Relaxed point defects in SiO2 (P43212)

Each is one defect in a periodic cell, named by the atoms that it adds and removes. Nearby atoms may have rearranged, and its site needn't be the most stable one. Unless it was free, the lattice is the bulk crystal's, which may come from another functional.

V in place of one Si atom (O48Si23V, charge +1), loosely relaxed in r2SCAN:
72
Lattice="-7.5278 -7.5278 0 7.5278 -7.5278 0 0 -7.5278 8.6421" pbc="T T T"
V -6.864 -6.862 0
Si -2.452 -6.649 0.025
Si 0.899 -2.576 0.009
O 0.936 -8.41 0.304
O -6.631 -8.496 0.443
O -2.826 -7.992 0.827
O 4.681 -7.986 0.789
O -2.807 -12.848 0.876
O -2.898 -5.349 0.871
O 1.134 -6.026 1.295
O 1.05 -13.405 1.353
O 0.873 -10.784 1.377
O 0.939 -3.395 1.373
O 4.754 -10.411 1.713
O -2.867 -10.415 1.763
Si 4.42 -11.923 2.148
Si 4.668 -8.865 2.141
Si -3.117 -11.943 2.18
Si -2.861 -8.863 2.179
Si 1.351 -4.721 2.211
Si 1.328 -12.029 2.27
O 2.879 -12.018 2.629
O -4.637 -12.163 2.652
O 3.297 -8.572 2.931
O -1.587 -15.999 3.042
O -4.204 -8.501 2.992
O -1.556 -8.556 3.073
O -2.161 -12.377 3.392
O 5.343 -12.368 3.382
O 0.454 -4.788 3.536
O 0.455 -12.145 3.597
O 0.875 -15.979 3.84
O 0.897 -8.33 3.887
Si 2.413 -15.964 4.313
Si -0.64 -15.696 4.308
Si 2.447 -8.422 4.283
Si -0.639 -8.169 4.334
Si -0.91 -5.115 4.33
Si -0.897 -12.611 4.359
O -0.801 -14.16 4.758
O -0.922 -6.653 4.8
O -4.618 -14.596 5.045
O 2.739 -14.597 5.102
O 2.688 -9.687 5.246
O -4.841 -9.708 5.265
O -1.027 -16.614 5.568
O -0.945 -9.114 5.601
O -1.052 -11.758 5.708
O 6.558 -11.734 5.652
O -4.495 -12.172 6.016
O 2.891 -12.162 5.995
Si -4.504 -13.724 6.373
Si 2.802 -13.704 6.429
Si -1.333 -17.918 6.464
Si -4.396 -10.631 6.499
Si 3.115 -10.642 6.463
Si -1.338 -10.388 6.501
O -2.884 -17.924 6.881
O -2.883 -10.3 6.931
O -3.26 -14.178 7.269
O 4.125 -14.121 7.269
O -5.882 -14.003 7.286
O 1.494 -13.924 7.341
O -0.461 -17.882 7.814
O 2.182 -17.947 7.779
O 2.21 -10.327 7.765
O -0.455 -10.378 7.851
O 6.556 -14.155 8.2
O -0.887 -14.114 8.342
Si 0.878 -17.504 8.62
Si 0.667 -14.385 8.641
Si 4.947 -14.158 8.632

V in place of one Si atom (O48Si23V, charge -1, atomic moments summing to 1.9 μB), loosely relaxed in r2SCAN:
72
Lattice="-7.5278 -7.5278 0 7.5278 -7.5278 0 0 -7.5278 8.6421" pbc="T T T"
V 0.664 -14.387 0
O 0.985 -8.416 0.043
Si 0.685 -6.841 0.001
Si 0.909 -2.587 0.036
Si -2.492 -6.626 0.07
O -6.575 -8.628 0.56
O -3.047 -5.31 0.826
O 4.553 -5.278 0.804
O -2.897 -7.957 0.891
O 4.648 -7.917 0.879
O 1.328 -6.186 1.33
O 0.821 -3.606 1.289
O 0.853 -10.663 1.399
O 0.984 -13.333 1.533
O 4.821 -10.394 1.689
O -2.811 -10.401 1.804
Si -3.134 -11.944 2.145
Si 4.359 -11.879 2.116
Si -2.819 -8.851 2.224
Si 4.667 -8.861 2.161
Si 1.368 -4.81 2.188
Si 1.282 -11.97 2.276
O -4.651 -12.073 2.684
O 2.852 -11.843 2.665
O 3.275 -8.707 2.959
O -1.45 -8.508 3.01
O -1.627 -16.012 3.124
O -4.095 -8.54 3.153
O -2.141 -12.466 3.3
O 5.323 -12.426 3.286
O 0.443 -4.931 3.495
O 0.432 -11.887 3.658
O 0.884 -16.088 3.823
O 0.947 -8.17 3.97
Si -0.599 -15.672 4.303
Si -0.882 -12.561 4.306
Si 2.496 -8.408 4.332
Si -0.615 -8.127 4.342
Si -0.953 -5.13 4.272
Si 2.394 -16.008 4.372
O -0.642 -14.109 4.673
O -1.03 -6.642 4.818
O -4.355 -14.624 4.983
O 2.593 -14.612 5.147
O 2.597 -9.673 5.332
O -4.902 -9.733 5.358
O 6.517 -11.62 5.491
O -0.955 -9.151 5.524
O -0.979 -16.504 5.637
O -1.187 -11.779 5.675
O -4.319 -12.204 5.982
O 2.984 -12.178 5.965
Si -1.323 -17.874 6.422
Si -4.444 -13.776 6.366
Si 2.715 -13.687 6.455
Si -4.354 -10.696 6.528
Si 3.112 -10.658 6.496
Si -1.335 -10.39 6.479
O -2.873 -17.864 6.839
O -2.869 -10.234 6.951
O -5.809 -14.078 7.106
O -3.139 -14.203 7.247
O 1.339 -13.727 7.313
O 3.918 -14.24 7.353
O 2.217 -18.1 7.819
O -0.429 -17.952 7.755
O 2.249 -10.489 7.834
O -0.392 -10.418 7.762
O 6.426 -14.086 8.081
Si 0.901 -17.545 8.575
O -0.89 -14.068 8.602
Si 4.939 -14.143 8.603

V in place of one Si atom (O48Si23V, charge -3, atomic moments summing to 1.7 μB), loosely relaxed in r2SCAN:
72
Lattice="-7.5278 -7.5278 0 7.5278 -7.5278 0 0 -7.5278 8.6421" pbc="T T T"
Si 5.038 -6.589 0.12
Si -2.504 -6.494 0.062
O 0.751 -8.301 0.249
O -6.464 -8.482 0.776
O -2.746 -7.94 0.768
O 1.201 -13.196 0.92
O -2.892 -12.746 0.91
O 1.32 -5.935 1.093
O -2.857 -5.314 1.102
O 0.741 -3.345 1.074
O 4.878 -7.83 1.169
O 1.235 -10.57 1.368
O 4.573 -10.36 1.895
O -2.673 -10.321 1.898
Si 1.277 -4.53 1.931
Si 1.337 -12.092 1.993
Si -3.19 -11.83 2.187
Si -2.765 -8.733 2.166
Si 4.307 -11.892 2.342
Si 4.651 -8.825 2.399
O -4.755 -11.832 2.527
O 2.779 -12.092 2.786
O -4.121 -8.387 2.967
O -1.472 -8.253 3.014
O 0.217 -12.133 3.178
O 3.289 -8.441 3.165
O 0.338 -4.799 3.232
O -1.606 -16.275 3.405
O -2.396 -12.4 3.48
O 5.244 -12.293 3.599
O 0.953 -15.959 4.009
O 0.875 -8.495 4.103
Si -0.945 -12.559 4.183
Si 2.534 -16 4.309
Si -0.843 -5.025 4.283
Si -0.651 -8.098 4.414
Si -0.565 -15.674 4.468
Si 2.432 -8.467 4.563
O -0.782 -14.096 4.651
O -0.775 -6.538 4.848
O -4.646 -9.852 5.057
O 2.952 -14.744 5.228
O -4.674 -14.65 5.316
O 2.859 -9.866 5.264
O -0.702 -19.032 5.498
O -0.866 -11.622 5.478
O -1.377 -9.05 5.488
O -0.835 -16.422 5.884
O 3.162 -12.318 6.086
O -4.883 -12.208 6.13
Si -4.43 -10.713 6.412
Si -1.35 -10.391 6.421
Si -1.172 -17.882 6.527
Si 2.845 -13.822 6.543
Si 3.236 -10.76 6.555
Si -4.9 -13.78 6.73
O -2.726 -17.989 6.882
O -2.889 -10.634 6.853
O 1.036 -8.611 7.036
O 1.337 -13.951 7.121
O -3.33 -13.898 7.354
O 2.241 -17.528 7.592
O 3.853 -14.356 7.665
O -0.49 -10.391 7.743
O -0.331 -18.008 7.889
O 2.356 -10.591 7.867
V -6.752 -14.61 8.143
O 6.44 -14.003 8.08
O -0.929 -13.886 8.367
Si 0.956 -9.743 8.367
Si 0.616 -14.267 8.536
Si 0.986 -17.393 8.601

V in place of one Si atom (O48Si23V, charge -2, atomic moments summing to 2.6 μB), loosely relaxed in r2SCAN:
72
Lattice="-7.5278 -7.5278 0 7.5278 -7.5278 0 0 -7.5278 8.6421" pbc="T T T"
V 0.757 -14.272 0.016
Si -2.523 -6.651 0.037
Si 5.1 -6.564 0.029
O 0.937 -8.409 0.069
O -6.236 -8.553 0.56
O 4.994 -7.991 0.823
O -3.021 -5.317 0.799
O -2.886 -7.956 0.916
O -2.892 -12.934 1.084
O 0.918 -3.552 1.138
O 1.275 -6.142 1.296
O 0.803 -10.65 1.434
O 4.73 -10.438 1.738
O 0.455 -13.311 1.775
O -2.819 -10.412 1.794
Si 4.262 -11.936 2.108
Si 4.734 -8.871 2.124
Si 1.344 -4.738 2.11
Si -2.799 -8.863 2.236
Si 1.104 -11.996 2.328
Si -3.14 -11.924 2.287
O 2.726 -12.013 2.558
O -4.702 -12.034 2.71
O 3.278 -8.549 2.757
O -1.404 -8.505 2.976
O -1.635 -16.129 3.22
O -4.05 -8.584 3.214
O 5.189 -12.479 3.319
O 0.318 -4.806 3.347
O -2.229 -12.222 3.585
O 0.411 -11.735 3.795
O 0.909 -16.02 3.891
O 0.989 -8.232 3.97
Si 2.576 -8.402 4.209
Si -1.004 -5.104 4.216
Si -0.597 -15.64 4.342
Si -0.576 -8.133 4.324
Si 2.428 -16.069 4.428
Si -0.873 -12.476 4.44
O -0.691 -14.065 4.653
O -0.962 -6.622 4.749
O -4.227 -14.645 4.867
O 2.83 -9.766 5.057
O 2.735 -14.743 5.285
O -4.952 -9.866 5.338
O 6.494 -11.565 5.418
O -1.045 -9.163 5.462
O -0.941 -16.449 5.708
O 3.089 -12.249 5.918
O -1.033 -11.79 5.894
O -4.503 -12.321 6.106
Si -4.543 -13.949 6.324
Si 3.155 -10.684 6.345
Si -1.315 -17.859 6.417
Si 2.789 -13.717 6.523
Si -1.336 -10.334 6.536
Si -4.408 -10.789 6.553
O -2.869 -17.867 6.841
O -5.895 -14.557 6.816
O -2.905 -10.327 6.916
O -3.216 -14.276 7.245
O 1.353 -13.74 7.288
O 2.13 -10.487 7.548
O 3.911 -14.181 7.553
O -0.417 -17.975 7.743
O -0.452 -10.103 7.842
O 2.223 -18.048 7.869
O 6.479 -13.821 7.988
O -0.921 -14.08 8.51
Si 0.879 -17.545 8.609
Si 0.657 -14.36 8.612
Si 0.992 -9.961 8.595

V in place of one Si atom (O48Si23V, atomic moments summing to 0.9 μB), loosely relaxed in r2SCAN:
72
Lattice="-7.5278 -7.5278 0 7.5278 -7.5278 0 0 -7.5278 8.6421" pbc="T T T"
Si 0.69 -6.836 0.001
Si -2.476 -6.64 0.047
Si 0.909 -2.575 0.003
O 0.972 -8.41 0.139
O -6.532 -8.551 0.454
O -3.003 -5.311 0.796
O 4.57 -5.284 0.818
O -2.896 -7.956 0.877
O 4.701 -7.936 0.877
O 1.269 -6.1 1.315
O 0.825 -3.489 1.321
O 0.961 -13.368 1.446
O 0.825 -10.705 1.401
O 4.792 -10.408 1.699
O -2.775 -10.404 1.789
Si 4.37 -11.909 2.101
Si -3.135 -11.93 2.153
Si -2.818 -8.854 2.209
Si 4.675 -8.876 2.174
Si 1.348 -4.741 2.191
Si 1.277 -11.995 2.258
O 2.843 -11.938 2.613
O -4.66 -12.034 2.667
O 3.285 -8.676 2.962
O -1.467 -8.478 3.003
O -1.608 -16.043 3.124
O -4.11 -8.577 3.125
O -2.165 -12.469 3.319
O 5.313 -12.446 3.288
O 0.428 -4.861 3.5
O 0.43 -11.989 3.626
O 0.896 -16.044 3.81
O 0.927 -8.216 3.944
Si -0.594 -15.685 4.314
Si -0.901 -12.588 4.316
Si 2.471 -8.426 4.322
Si -0.628 -8.122 4.331
Si -0.958 -5.118 4.278
Si 2.408 -16.013 4.366
O -0.689 -14.13 4.7
O -0.988 -6.631 4.831
O -4.458 -14.624 5.017
O 2.664 -14.624 5.14
O 2.596 -9.695 5.311
O -4.924 -9.739 5.36
O 6.483 -11.638 5.52
O -0.986 -9.133 5.523
O -0.946 -16.523 5.643
O -1.16 -11.768 5.672
O -4.413 -12.211 6.032
O 3.022 -12.187 5.982
Si -1.324 -17.874 6.437
Si -4.47 -13.778 6.385
Si 2.784 -13.708 6.452
Si -4.384 -10.684 6.544
Si 3.126 -10.659 6.487
Si -1.35 -10.382 6.467
O -2.876 -17.829 6.853
O -2.882 -10.261 6.943
O -3.181 -14.228 7.246
O -5.845 -14.095 7.193
O 4.036 -14.237 7.32
O 1.426 -13.786 7.327
O -0.428 -17.951 7.769
O 2.243 -10.473 7.818
O -0.41 -10.367 7.764
O 2.218 -18.058 7.852
O 6.503 -14.046 8.187
O -0.884 -14.084 8.506
V 0.669 -21.912 8.641
Si 0.888 -17.529 8.599
Si 4.951 -14.144 8.637
